Relaxed structures from a DFT study of C at the coincidence interface of Cu(111) with Ti(0001)

They can include metastable forms and reference structures, such as a clean host or a free molecule. Learned potentials proposed many of the starting structures, and made any amorphous part.

A periodic cell (CCu84Ti36), relaxed in r2SCAN with the first 21 atoms held:
121
Lattice="7.5846 4.379 0 -7.5846 4.379 0 0 0 23.9018" pbc="T T T"
Ti -0.795 1.485 19.975
Ti -3.324 2.944 19.976
Ti 1.733 2.944 19.976
Ti -5.852 4.404 19.991
Ti -0.795 4.404 19.991
Ti 4.261 4.404 19.991
Ti -3.324 5.864 19.975
Ti 1.733 5.864 19.975
Ti -0.795 7.323 19.976
Cu -2.06 2.221 22.222
Cu 0.474 2.211 22.222
Cu 2.997 2.221 22.222
Cu -3.33 4.401 22.222
Cu 1.727 4.401 22.222
Cu 6.783 4.401 22.222
Cu -2.054 6.59 22.222
Cu 0.469 6.6 22.222
Cu 3.002 6.59 22.222
Cu -5.852 4.404 22.43
Cu -0.795 4.404 22.43
Cu 4.261 4.404 22.43
Cu -0.793 1.486 0.439
Cu -3.321 5.865 0.438
Cu 1.734 5.865 0.438
Cu 1.736 1.506 0.479
Cu -4.568 3.665 0.478
Cu -2.074 3.666 0.48
Cu 0.488 3.665 0.479
Cu 2.982 3.666 0.48
Cu 5.544 3.666 0.479
Cu -0.793 5.885 0.478
Cu 4.264 5.885 0.479
Cu 0.454 8.045 0.48
Cu 0.47 0.758 2.522
Cu -3.32 2.946 2.542
Cu -0.792 2.943 2.523
Cu 1.736 2.946 2.543
Cu 4.264 2.944 2.523
Cu -4.582 5.137 2.523
Cu -2.058 5.137 2.522
Cu 0.473 5.136 2.522
Cu 2.997 5.137 2.522
Cu 5.529 5.137 2.523
Cu -0.793 7.325 2.54
Cu 1.736 7.323 2.521
Cu -2.052 2.216 4.59
Cu 0.473 2.216 4.588
Cu 3.005 2.216 4.589
Cu -5.844 4.408 4.581
Cu -3.314 4.411 4.587
Cu -0.788 4.406 4.583
Cu 1.739 4.409 4.587
Cu 4.265 4.409 4.582
Cu 6.796 4.411 4.584
Cu -2.055 6.597 4.585
Cu 0.476 6.596 4.584
Cu 3 6.597 4.585
Cu 1.74 1.488 6.646
Cu -4.57 3.686 6.638
Cu -2.046 3.676 6.646
Cu 0.48 3.678 6.644
Cu 3.006 3.674 6.643
Cu 5.534 3.686 6.636
Cu -0.791 5.867 6.636
Cu 1.741 5.869 6.646
Cu 4.263 5.871 6.644
Cu 0.48 8.058 6.635
Cu -0.787 1.49 6.652
Cu -3.312 5.871 6.653
Cu 0.475 0.742 8.706
Cu 1.741 2.947 8.709
Cu -3.309 2.956 8.709
Cu -0.766 2.95 8.715
Cu 4.297 2.961 8.706
Cu -2.053 5.118 8.709
Cu 0.459 5.148 8.695
Cu 2.998 5.113 8.701
Cu -4.586 5.158 8.712
Cu 5.512 5.16 8.704
Cu -0.789 7.331 8.678
Cu 1.772 7.342 8.68
Cu 0.536 6.702 10.712
Cu 0.535 2.129 10.803
Cu -2.003 2.305 10.803
Cu 3.067 2.33 10.768
Cu -5.833 4.415 10.838
Cu -3.414 4.413 10.805
Cu -0.792 4.393 10.846
Cu 1.626 4.422 10.786
Cu 6.691 4.399 10.752
Cu -1.972 6.506 10.782
Cu 3.057 6.506 10.751
Cu 4.275 4.418 10.856
Ti 0.113 0.098 13.017
Ti -4.961 3.03 13.018
Ti 0.034 5.831 12.979
Ti -4.999 5.864 13.047
Ti -2.496 1.446 13.094
Ti 0.03 3.006 13.098
Ti 5.027 2.976 13.059
Ti 2.657 4.338 13.063
Ti -2.401 4.402 13.101
C 0.886 7.3 14.137
Ti -0.814 1.519 15.342
Ti -3.276 2.939 15.347
Ti 1.738 2.92 15.317
Ti 1.743 5.843 15.341
Ti -3.334 5.852 15.312
Ti -0.805 7.314 15.342
Ti -5.855 4.386 15.367
Ti -0.794 4.39 15.391
Ti 4.269 4.402 15.363
Ti 0.053 0.032 17.74
Ti -4.997 2.948 17.742
Ti 0.046 5.854 17.736
Ti -2.484 1.47 17.757
Ti 5.093 2.948 17.753
Ti 0.047 2.957 17.757
Ti -2.462 4.406 17.756
Ti 2.592 4.391 17.752
Ti -5.009 5.855 17.75

A periodic cell (CCu84Ti36), relaxed in r2SCAN with the first 21 atoms held:
121
Lattice="7.5846 4.379 0 -7.5846 4.379 0 0 0 23.9018" pbc="T T T"
Ti -0.795 1.485 19.975
Ti -3.324 2.944 19.976
Ti 1.733 2.944 19.976
Ti -5.852 4.404 19.991
Ti -0.795 4.404 19.991
Ti 4.261 4.404 19.991
Ti -3.324 5.864 19.975
Ti 1.733 5.864 19.975
Ti -0.795 7.323 19.976
Cu -2.06 2.221 22.222
Cu 0.474 2.211 22.222
Cu 2.997 2.221 22.222
Cu -3.33 4.401 22.222
Cu 1.727 4.401 22.222
Cu 6.783 4.401 22.222
Cu -2.054 6.59 22.222
Cu 0.469 6.6 22.222
Cu 3.002 6.59 22.222
Cu -5.852 4.404 22.43
Cu -0.795 4.404 22.43
Cu 4.261 4.404 22.43
Cu -0.794 1.486 0.441
Cu -3.323 5.865 0.442
Cu 1.734 5.865 0.439
Cu 1.734 1.506 0.48
Cu -4.57 3.665 0.48
Cu -2.075 3.666 0.481
Cu 0.488 3.666 0.482
Cu 2.981 3.666 0.481
Cu 5.543 3.665 0.48
Cu -0.793 5.885 0.48
Cu 4.263 5.885 0.482
Cu 0.453 8.045 0.482
Cu 0.468 0.757 2.525
Cu -3.322 2.948 2.546
Cu -0.793 2.943 2.525
Cu 1.736 2.945 2.545
Cu 4.263 2.944 2.526
Cu -4.585 5.136 2.526
Cu -2.059 5.136 2.526
Cu 0.473 5.136 2.526
Cu 2.996 5.138 2.525
Cu 5.527 5.137 2.526
Cu -0.795 7.324 2.546
Cu 1.734 7.321 2.525
Cu -2.055 2.216 4.589
Cu 0.47 2.216 4.588
Cu 3.003 2.214 4.595
Cu -5.849 4.404 4.588
Cu -3.319 4.412 4.594
Cu -0.79 4.406 4.588
Cu 1.738 4.408 4.591
Cu 4.263 4.407 4.588
Cu 6.792 4.409 4.589
Cu -2.061 6.594 4.593
Cu 0.472 6.594 4.591
Cu 2.998 6.597 4.59
Cu 1.733 1.487 6.645
Cu -2.052 3.674 6.646
Cu 0.48 3.68 6.648
Cu 5.532 3.683 6.645
Cu 1.737 5.868 6.648
Cu 4.261 5.871 6.648
Cu 0.472 8.052 6.648
Cu -0.791 1.49 6.651
Cu -4.579 3.685 6.65
Cu 3.006 3.672 6.651
Cu -3.319 5.868 6.67
Cu -0.798 5.866 6.651
Cu 0.469 0.728 8.705
Cu 1.746 2.946 8.714
Cu -3.321 2.957 8.714
Cu -0.761 2.958 8.707
Cu 4.293 2.956 8.722
Cu -2.061 5.111 8.721
Cu 2.989 5.115 8.704
Cu -4.601 5.158 8.721
Cu 0.46 5.161 8.705
Cu 5.505 5.158 8.705
Cu -0.796 7.321 8.712
Cu 1.764 7.329 8.705
Cu 6.65 4.362 10.748
Cu 0.588 2.117 10.752
Cu 3.055 2.296 10.807
Cu -2.023 2.367 10.753
Cu -5.799 4.372 10.843
Cu -3.409 4.417 10.804
Cu 1.616 4.408 10.792
Cu 4.213 4.386 10.844
Cu -0.781 4.464 10.843
Cu -2.011 6.514 10.803
Cu 3.066 6.493 10.789
Cu 0.533 6.706 10.793
C -0.793 1.485 12.105
Ti 5.047 2.944 13.11
Ti -4.998 2.982 13.077
Ti 0.037 3.073 13.068
Ti -7.415 4.347 13.064
Ti -2.449 4.448 13.115
Ti 2.61 4.372 13.081
Ti -4.981 5.811 13.113
Ti 0.01 5.846 13.078
Ti 5.002 5.784 13.071
Ti -3.31 2.944 15.323
Ti 1.724 2.927 15.324
Ti 1.732 5.865 15.297
Ti -0.809 7.335 15.321
Ti -0.795 1.486 15.415
Ti -5.844 4.39 15.372
Ti -0.788 4.415 15.374
Ti 4.248 4.402 15.374
Ti -3.324 5.865 15.361
Ti 0.055 0.032 17.74
Ti -2.471 1.474 17.742
Ti -5.005 2.946 17.746
Ti 0.041 2.941 17.742
Ti 2.581 4.399 17.746
Ti 0.047 5.86 17.746
Ti 5.107 2.955 17.753
Ti -2.466 4.395 17.753
Ti -5.017 5.853 17.753

A periodic cell (CCu84Ti36), relaxed in r2SCAN with the first 21 atoms held:
121
Lattice="7.5846 4.379 0 -7.5846 4.379 0 0 0 23.9018" pbc="T T T"
Ti -0.795 1.485 19.975
Ti -3.324 2.944 19.976
Ti 1.733 2.944 19.976
Ti -5.852 4.404 19.991
Ti -0.795 4.404 19.991
Ti 4.261 4.404 19.991
Ti -3.324 5.864 19.975
Ti 1.733 5.864 19.975
Ti -0.795 7.323 19.976
Cu -2.06 2.221 22.222
Cu 0.474 2.211 22.222
Cu 2.997 2.221 22.222
Cu -3.33 4.401 22.222
Cu 1.727 4.401 22.222
Cu 6.783 4.401 22.222
Cu -2.054 6.59 22.222
Cu 0.469 6.6 22.222
Cu 3.002 6.59 22.222
Cu -5.852 4.404 22.43
Cu -0.795 4.404 22.43
Cu 4.261 4.404 22.43
Cu -0.85 1.487 0.436
Cu -3.378 5.867 0.439
Cu 1.679 5.865 0.437
Cu 1.679 1.507 0.478
Cu -4.62 3.664 0.485
Cu -2.126 3.67 0.473
Cu 0.436 3.663 0.485
Cu 2.931 3.67 0.474
Cu 5.493 3.664 0.485
Cu -0.847 5.886 0.479
Cu 4.208 5.885 0.481
Cu 0.403 8.047 0.475
Cu 0.369 0.758 2.518
Cu -3.418 2.95 2.543
Cu -0.893 2.944 2.52
Cu 1.64 2.948 2.541
Cu 4.167 2.948 2.526
Cu -4.683 5.14 2.521
Cu -2.159 5.142 2.52
Cu 0.374 5.136 2.523
Cu 2.899 5.138 2.523
Cu 5.43 5.138 2.524
Cu -0.888 7.325 2.543
Cu 1.639 7.321 2.523
Cu -2.199 2.219 4.587
Cu 0.33 2.219 4.577
Cu 2.863 2.22 4.586
Cu -5.991 4.408 4.576
Cu -3.466 4.419 4.584
Cu -0.936 4.41 4.578
Cu 1.597 4.412 4.587
Cu 4.124 4.414 4.591
Cu 6.649 4.408 4.586
Cu -2.199 6.601 4.592
Cu 0.334 6.592 4.588
Cu 2.861 6.598 4.591
Cu -0.975 1.492 6.633
Cu 1.555 1.492 6.634
Cu -4.772 3.69 6.641
Cu -2.252 3.686 6.627
Cu 0.288 3.685 6.629
Cu 2.82 3.679 6.642
Cu -0.978 5.867 6.647
Cu 0.289 8.047 6.631
Cu 5.342 3.689 6.66
Cu -3.503 5.88 6.659
Cu 1.56 5.867 6.654
Cu 4.082 5.874 6.666
Cu 0.25 0.719 8.658
Cu -3.569 2.97 8.71
Cu -1.039 2.977 8.656
Cu 1.5 2.965 8.688
Cu 4.041 2.964 8.738
Cu -2.282 5.12 8.706
Cu 2.786 5.109 8.717
Cu -4.804 5.164 8.716
Cu 0.247 5.155 8.706
Cu 5.314 5.17 8.733
Cu -1.032 7.331 8.703
Cu 1.524 7.327 8.703
Cu 0.087 2.156 10.6
Cu -2.341 2.349 10.788
Cu 2.726 2.361 10.815
Cu -6.036 4.365 10.779
Cu 6.441 4.38 10.833
Cu 1.411 4.475 10.821
Cu -2.322 6.499 10.761
Cu 2.755 6.514 10.764
Cu 0.208 6.715 10.781
Cu -3.614 4.427 10.855
Cu -0.997 4.434 10.851
Cu 4.054 4.426 10.867
C 1.268 1.514 12.004
Ti 0.218 2.973 13.041
Ti -2.415 1.437 13.12
Ti -4.895 2.97 13.102
Ti -7.392 4.441 13.083
Ti -2.307 4.353 13.097
Ti 2.703 4.386 13.104
Ti 0.173 5.828 13.104
Ti -2.334 7.381 13.072
Ti -4.765 5.792 13.238
Ti -0.715 1.501 15.325
Ti -3.263 2.973 15.336
Ti 1.852 5.855 15.327
Ti -0.71 7.329 15.336
Ti 1.803 2.946 15.376
Ti -5.781 4.359 15.396
Ti -0.682 4.376 15.362
Ti 4.346 4.351 15.353
Ti -3.128 5.858 15.375
Ti -2.456 1.466 17.745
Ti 0.079 2.942 17.749
Ti -4.962 5.84 17.745
Ti 0.079 5.849 17.742
Ti -4.984 2.948 17.762
Ti -7.49 4.409 17.75
Ti -2.418 4.393 17.761
Ti 2.623 4.398 17.757
Ti -2.445 7.332 17.761

A periodic cell (CCu84Ti36), relaxed in r2SCAN with the first 21 atoms held:
121
Lattice="7.5846 4.379 0 -7.5846 4.379 0 0 0 23.9018" pbc="T T T"
Ti -0.795 1.485 19.975
Ti -3.324 2.944 19.976
Ti 1.733 2.944 19.976
Ti -5.852 4.404 19.991
Ti -0.795 4.404 19.991
Ti 4.261 4.404 19.991
Ti -3.324 5.864 19.975
Ti 1.733 5.864 19.975
Ti -0.795 7.323 19.976
Cu -2.06 2.221 22.222
Cu 0.474 2.211 22.222
Cu 2.997 2.221 22.222
Cu -3.33 4.401 22.222
Cu 1.727 4.401 22.222
Cu 6.783 4.401 22.222
Cu -2.054 6.59 22.222
Cu 0.469 6.6 22.222
Cu 3.002 6.59 22.222
Cu -5.852 4.404 22.43
Cu -0.795 4.404 22.43
Cu 4.261 4.404 22.43
Cu -0.846 1.476 0.436
Cu -3.374 5.854 0.439
Cu 1.684 5.856 0.437
Cu 1.683 1.497 0.48
Cu -4.617 3.654 0.482
Cu -2.121 3.659 0.472
Cu 0.441 3.654 0.484
Cu 2.935 3.659 0.474
Cu 5.496 3.652 0.484
Cu -0.843 5.875 0.48
Cu 4.213 5.875 0.48
Cu 0.406 8.037 0.474
Cu 0.374 0.741 2.518
Cu -3.411 2.93 2.537
Cu -0.883 2.926 2.518
Cu 1.647 2.929 2.544
Cu 4.172 2.923 2.522
Cu -4.678 5.119 2.524
Cu -2.15 5.12 2.518
Cu 0.384 5.12 2.526
Cu 2.906 5.12 2.521
Cu 5.437 5.117 2.522
Cu -0.881 7.306 2.544
Cu 1.644 7.306 2.521
Cu -2.184 2.189 4.579
Cu 0.34 2.192 4.583
Cu 2.87 2.189 4.595
Cu -5.988 4.385 4.578
Cu -3.452 4.387 4.579
Cu -0.92 4.382 4.576
Cu 1.609 4.384 4.593
Cu 4.132 4.376 4.58
Cu 6.659 4.382 4.587
Cu -2.187 6.566 4.585
Cu 0.346 6.571 4.595
Cu 2.868 6.572 4.58
Cu -0.958 1.453 6.642
Cu -2.226 3.645 6.623
Cu 5.357 3.639 6.636
Cu -4.768 3.66 6.617
Cu 0.306 3.651 6.64
Cu -0.959 5.828 6.645
Cu 4.093 5.829 6.628
Cu 1.558 1.46 6.653
Cu 2.832 3.638 6.655
Cu -3.486 5.832 6.655
Cu 1.576 5.839 6.656
Cu 0.297 8.025 6.652
Cu -3.576 2.924 8.635
Cu 0.262 0.699 8.739
Cu -0.986 2.914 8.671
Cu 1.504 2.916 8.721
Cu 4.073 2.908 8.717
Cu -4.799 5.12 8.705
Cu -2.263 5.065 8.711
Cu 0.28 5.117 8.714
Cu 2.804 5.069 8.719
Cu 5.321 5.088 8.679
Cu -1.015 7.279 8.7
Cu 1.539 7.306 8.7
Cu -2.401 2.241 10.589
Cu 0.21 2.071 10.825
Cu 2.754 2.289 10.752
Cu 6.473 4.309 10.814
Cu -3.662 4.381 10.814
Cu -0.947 4.409 10.789
Cu -2.297 6.436 10.798
Cu 2.739 6.463 10.783
Cu 0.25 6.661 10.759
Cu -6.051 4.376 10.861
Cu 1.467 4.376 10.856
Cu 4.071 4.353 10.863
C -1.26 2.889 12.02
Ti -2.337 1.455 13.049
Ti -4.962 2.991 13.118
Ti -7.423 4.425 13.095
Ti -2.344 4.361 13.075
Ti 2.74 4.446 13.101
Ti -4.872 5.806 13.069
Ti 0.142 5.84 13.102
Ti -2.368 7.363 13.111
Ti 0.279 3.017 13.259
Ti -3.254 2.934 15.326
Ti 1.782 5.831 15.333
Ti -3.248 5.853 15.334
Ti -0.681 7.339 15.328
Ti -0.741 1.479 15.382
Ti 1.924 2.949 15.38
Ti 4.357 4.434 15.37
Ti -5.785 4.461 15.352
Ti -0.743 4.457 15.401
Ti -4.988 2.961 17.743
Ti 0.093 2.966 17.744
Ti -2.45 7.336 17.742
Ti -2.454 1.487 17.75
Ti -7.493 4.409 17.757
Ti -2.439 4.397 17.753
Ti 2.634 4.412 17.763
Ti -4.976 5.853 17.76
Ti 0.069 5.86 17.762

A periodic cell (CCu84Ti36), relaxed in r2SCAN with the first 21 atoms held:
121
Lattice="7.5846 4.379 0 -7.5846 4.379 0 0 0 23.9018" pbc="T T T"
Ti -0.795 1.485 19.975
Ti -3.324 2.944 19.976
Ti 1.733 2.944 19.976
Ti -5.852 4.404 19.991
Ti -0.795 4.404 19.991
Ti 4.261 4.404 19.991
Ti -3.324 5.864 19.975
Ti 1.733 5.864 19.975
Ti -0.795 7.323 19.976
Cu -2.06 2.221 22.222
Cu 0.474 2.211 22.222
Cu 2.997 2.221 22.222
Cu -3.33 4.401 22.222
Cu 1.727 4.401 22.222
Cu 6.783 4.401 22.222
Cu -2.054 6.59 22.222
Cu 0.469 6.6 22.222
Cu 3.002 6.59 22.222
Cu -5.852 4.404 22.43
Cu -0.795 4.404 22.43
Cu 4.261 4.404 22.43
Cu -0.794 1.487 0.44
Cu -3.322 5.865 0.44
Cu 1.734 5.865 0.44
Cu 1.736 1.505 0.48
Cu -4.569 3.666 0.482
Cu -2.075 3.667 0.483
Cu 0.487 3.666 0.48
Cu 2.982 3.668 0.481
Cu 5.544 3.666 0.48
Cu -0.794 5.885 0.48
Cu 4.263 5.885 0.482
Cu 0.453 8.045 0.481
Cu 0.47 0.757 2.524
Cu -3.322 2.947 2.546
Cu -0.794 2.943 2.526
Cu 1.735 2.947 2.541
Cu 4.264 2.946 2.524
Cu -4.583 5.137 2.526
Cu -2.06 5.139 2.527
Cu 0.47 5.137 2.525
Cu 2.997 5.138 2.526
Cu 5.531 5.138 2.527
Cu -0.793 7.326 2.544
Cu 1.735 7.322 2.527
Cu -2.055 2.217 4.596
Cu 0.471 2.217 4.585
Cu 3.002 2.218 4.586
Cu -5.845 4.405 4.585
Cu -3.319 4.41 4.595
Cu -0.795 4.406 4.586
Cu 1.736 4.41 4.586
Cu 4.267 4.411 4.586
Cu 6.796 4.41 4.592
Cu -2.058 6.599 4.592
Cu 0.472 6.594 4.592
Cu 2.999 6.596 4.595
Cu 1.736 1.487 6.639
Cu 0.474 3.683 6.64
Cu 3.006 3.679 6.639
Cu 5.536 3.687 6.648
Cu -0.798 5.868 6.649
Cu 0.48 8.051 6.647
Cu -0.786 1.492 6.654
Cu -4.577 3.683 6.655
Cu -2.053 3.674 6.655
Cu -3.321 5.872 6.654
Cu 1.738 5.865 6.655
Cu 4.261 5.869 6.656
Cu 0.471 0.726 8.703
Cu -3.316 2.95 8.727
Cu -0.764 2.961 8.719
Cu 1.74 2.95 8.681
Cu 4.3 2.962 8.706
Cu -2.071 5.12 8.713
Cu 3.001 5.111 8.719
Cu -4.604 5.157 8.718
Cu 0.449 5.16 8.707
Cu 5.523 5.166 8.714
Cu -0.787 7.328 8.704
Cu 1.766 7.322 8.714
Cu 0.524 2.08 10.74
Cu 3.104 2.333 10.747
Cu 1.596 4.441 10.747
Cu -1.986 2.332 10.806
Cu -5.846 4.345 10.844
Cu -3.446 4.418 10.8
Cu -0.843 4.441 10.846
Cu 4.324 4.441 10.848
Cu 6.713 4.406 10.793
Cu -2.001 6.532 10.793
Cu 3.07 6.487 10.8
Cu 0.512 6.676 10.799
C 1.737 2.949 12.118
Ti -2.476 1.44 13.086
Ti -5.047 2.956 13.082
Ti -0.058 3.009 13.067
Ti 5.127 2.989 13.108
Ti -7.509 4.345 13.11
Ti -2.448 4.415 13.084
Ti 2.695 4.459 13.075
Ti -5.023 5.728 13.063
Ti -0.011 5.854 13.11
Ti -0.78 1.48 15.322
Ti -3.33 2.939 15.304
Ti -3.333 5.876 15.32
Ti 1.718 5.853 15.325
Ti 1.73 2.942 15.417
Ti -5.848 4.39 15.372
Ti -0.809 4.398 15.374
Ti 4.268 4.409 15.376
Ti -0.802 7.317 15.36
Ti -2.479 1.478 17.748
Ti 2.566 1.482 17.74
Ti -5.01 2.943 17.747
Ti 0.056 2.949 17.742
Ti -2.476 4.403 17.746
Ti 2.582 4.391 17.742
Ti 5.094 2.947 17.753
Ti -7.524 4.404 17.752
Ti 0.047 5.847 17.753

A periodic cell (CCu83Ti36), relaxed in r2SCAN with the first 21 atoms held:
120
Lattice="7.5846 4.379 0 -7.5846 4.379 0 0 0 23.9018" pbc="T T T"
Ti -0.795 1.485 19.975
Ti -3.324 2.944 19.976
Ti 1.733 2.944 19.976
Ti -5.852 4.404 19.991
Ti -0.795 4.404 19.991
Ti 4.261 4.404 19.991
Ti -3.324 5.864 19.975
Ti 1.733 5.864 19.975
Ti -0.795 7.323 19.976
Cu -2.06 2.221 22.222
Cu 0.474 2.211 22.222
Cu 2.997 2.221 22.222
Cu -3.33 4.401 22.222
Cu 1.727 4.401 22.222
Cu 6.783 4.401 22.222
Cu -2.054 6.59 22.222
Cu 0.469 6.6 22.222
Cu 3.002 6.59 22.222
Cu -5.852 4.404 22.43
Cu -0.795 4.404 22.43
Cu 4.261 4.404 22.43
Cu -0.794 1.489 0.448
Cu -3.319 5.864 0.448
Cu 1.733 5.863 0.448
Cu 1.737 1.505 0.488
Cu -4.569 3.664 0.487
Cu -2.072 3.667 0.493
Cu 0.486 3.666 0.493
Cu 2.982 3.664 0.489
Cu 5.545 3.667 0.488
Cu -0.792 5.883 0.492
Cu 4.262 5.885 0.488
Cu 0.453 8.046 0.489
Cu 0.468 0.763 2.536
Cu 4.269 2.941 2.537
Cu -4.579 5.133 2.536
Cu 2.994 5.131 2.537
Cu 5.527 5.141 2.538
Cu 1.73 7.318 2.536
Cu -3.324 2.945 2.56
Cu -0.794 2.947 2.551
Cu 1.736 2.943 2.561
Cu -2.055 5.135 2.55
Cu 0.47 5.133 2.551
Cu -0.792 7.327 2.561
Cu -2.058 2.224 4.621
Cu 0.469 2.228 4.62
Cu 3.012 2.209 4.6
Cu -5.848 4.405 4.585
Cu -3.309 4.404 4.62
Cu -0.792 4.405 4.648
Cu 1.73 4.401 4.621
Cu 4.265 4.405 4.598
Cu 6.792 4.421 4.6
Cu -2.048 6.592 4.62
Cu 0.463 6.587 4.622
Cu 2.988 6.587 4.6
Cu 1.736 1.486 6.64
Cu -4.582 3.679 6.64
Cu 0.477 8.055 6.641
Cu -0.792 1.508 6.682
Cu -2.043 3.671 6.743
Cu 0.475 3.69 6.742
Cu 3.009 3.66 6.654
Cu 5.544 3.69 6.654
Cu -3.3 5.859 6.681
Cu -0.8 5.859 6.744
Cu 1.723 5.856 6.682
Cu 4.25 5.869 6.654
Cu 0.458 0.72 8.692
Cu -3.377 2.949 8.727
Cu 1.768 2.895 8.727
Cu 4.34 2.96 8.706
Cu 2.981 5.068 8.706
Cu -4.602 5.172 8.692
Cu 5.485 5.191 8.706
Cu 1.782 7.328 8.694
Cu -0.757 7.377 8.729
Cu -0.736 2.914 8.879
Cu -2.106 5.107 8.882
Cu 0.478 5.198 8.881
Cu 1.15 1.566 10.844
Cu -2.321 2.556 10.843
Cu 1.583 4.008 10.842
Cu -4.227 4.147 10.845
Cu 4.269 4.403 10.842
Cu -1.623 6.656 10.844
Cu 0.705 7.506 10.847
Cu 3.506 2.205 10.858
Cu -0.786 4.402 10.871
Cu 6.553 4.843 10.86
Cu 2.751 6.166 10.86
C -5.849 4.41 11.953
Ti -0.032 2.948 12.948
Ti -2.432 4.476 12.946
Ti 0.089 5.79 12.948
Ti -2.532 1.481 13.075
Ti 5.133 2.994 13.077
Ti 2.61 4.359 13.078
Ti 0.048 0.049 13.158
Ti -5.027 2.929 13.153
Ti -4.981 5.856 13.156
Ti -0.813 1.504 15.32
Ti 1.667 2.936 15.298
Ti -3.298 3.004 15.296
Ti -0.794 4.404 15.261
Ti 4.264 4.404 15.329
Ti 1.726 5.842 15.321
Ti -3.298 5.871 15.321
Ti -0.755 7.269 15.299
Ti -5.849 4.405 15.468
Ti -2.498 1.482 17.745
Ti 0.041 2.954 17.728
Ti 5.114 2.961 17.745
Ti -7.528 4.402 17.75
Ti -2.464 4.405 17.727
Ti 2.59 4.387 17.745
Ti 0.045 5.848 17.727
Ti -5.009 2.95 17.75
Ti -5.01 5.858 17.751

A slab (CCu84Ti36, net moment 7.3 μB), relaxed in r2SCAN with the first 21 atoms held:
121
Lattice="7.5846 4.379 0 -7.5846 4.379 0 0 0 34.55" pbc="T T F"
Ti -0.796 1.485 13.37
Ti -3.325 2.944 13.371
Ti 1.732 2.944 13.371
Ti -5.853 4.404 13.387
Ti -0.796 4.404 13.387
Ti 4.26 4.404 13.387
Ti -3.324 5.863 13.37
Ti 1.732 5.863 13.37
Ti -0.796 7.323 13.371
Cu -2.06 2.221 15.617
Cu 0.474 2.211 15.617
Cu 2.997 2.221 15.617
Cu -3.33 4.401 15.617
Cu 1.726 4.401 15.617
Cu 6.783 4.401 15.617
Cu -2.054 6.59 15.617
Cu 0.468 6.6 15.617
Cu 3.002 6.59 15.617
Cu -5.853 4.404 15.825
Cu -0.796 4.404 15.825
Cu 4.26 4.404 15.825
C -3.641 6.414 6.246
Ti -2.61 4.619 6.295
Ti 0.183 8.544 6.377
Ti 2.131 1.278 6.525
Ti -2.507 1.622 6.518
Ti -0.044 3.042 6.525
Ti 5.508 3.224 6.528
Ti 2.617 7.205 6.545
Ti 2.856 3.913 6.557
Ti 0.12 5.784 6.551
Ti -3.445 6.077 8.496
Ti -0.704 1.328 8.592
Ti -3.286 3.096 8.69
Ti -0.945 4.453 8.684
Ti 1.796 5.747 8.675
Ti 1.623 2.969 8.796
Ti -5.866 4.279 8.83
Ti 4.293 4.519 8.778
Ti -0.682 7.276 8.851
Ti 0.055 0.057 11.146
Ti -2.462 1.497 11.146
Ti 5.093 2.946 11.122
Ti -0.015 2.952 11.144
Ti -2.5 4.475 11.121
Ti -5.011 5.822 11.123
Ti -5.025 2.902 11.153
Ti 2.613 4.377 11.16
Ti 0.092 5.81 11.154
Cu -0.792 1.487 17.743
Cu -3.32 5.865 17.743
Cu 1.736 5.865 17.743
Cu 1.736 1.505 17.785
Cu -4.569 3.666 17.785
Cu -2.073 3.667 17.787
Cu 0.488 3.666 17.785
Cu 2.983 3.666 17.786
Cu 5.544 3.666 17.785
Cu -0.792 5.884 17.785
Cu 4.264 5.884 17.785
Cu 0.455 8.046 17.786
Cu 0.47 0.758 19.836
Cu -0.792 2.943 19.836
Cu 4.264 2.943 19.836
Cu -4.582 5.137 19.836
Cu -2.058 5.137 19.836
Cu 0.474 5.137 19.836
Cu 2.998 5.137 19.836
Cu 5.531 5.137 19.835
Cu 1.736 7.322 19.836
Cu -3.321 2.946 19.853
Cu 1.736 2.947 19.853
Cu -0.792 7.325 19.853
Cu -2.056 2.215 21.907
Cu 0.47 2.215 21.907
Cu 3.001 2.215 21.907
Cu -5.849 4.405 21.902
Cu -3.321 4.407 21.907
Cu -0.793 4.405 21.902
Cu 1.735 4.407 21.907
Cu 4.264 4.405 21.902
Cu 6.792 4.407 21.907
Cu -2.058 6.594 21.907
Cu 0.473 6.594 21.907
Cu 2.998 6.594 21.906
Cu -0.79 1.488 23.973
Cu 1.738 1.488 23.971
Cu -4.582 3.677 23.971
Cu -2.054 3.677 23.971
Cu 0.474 3.678 23.971
Cu 3.003 3.677 23.971
Cu 5.53 3.678 23.971
Cu -3.318 5.867 23.973
Cu -0.79 5.867 23.971
Cu 1.738 5.867 23.973
Cu 4.266 5.867 23.971
Cu 0.474 8.056 23.971
Cu 0.477 0.76 26.03
Cu -3.315 2.949 26.03
Cu -0.787 2.949 26.03
Cu 1.741 2.949 26.03
Cu 4.269 2.949 26.03
Cu -4.579 5.139 26.03
Cu -2.051 5.139 26.03
Cu 0.477 5.139 26.03
Cu 3.006 5.139 26.03
Cu 5.533 5.139 26.03
Cu -0.787 7.328 26.03
Cu 1.741 7.328 26.03
Cu -2.051 2.219 28.072
Cu 0.477 2.219 28.072
Cu 3.005 2.219 28.072
Cu -5.844 4.409 28.072
Cu -3.315 4.409 28.072
Cu -0.787 4.409 28.072
Cu 1.741 4.409 28.072
Cu 4.269 4.409 28.072
Cu 6.797 4.409 28.072
Cu -2.051 6.598 28.073
Cu 0.477 6.598 28.072
Cu 3.005 6.598 28.072
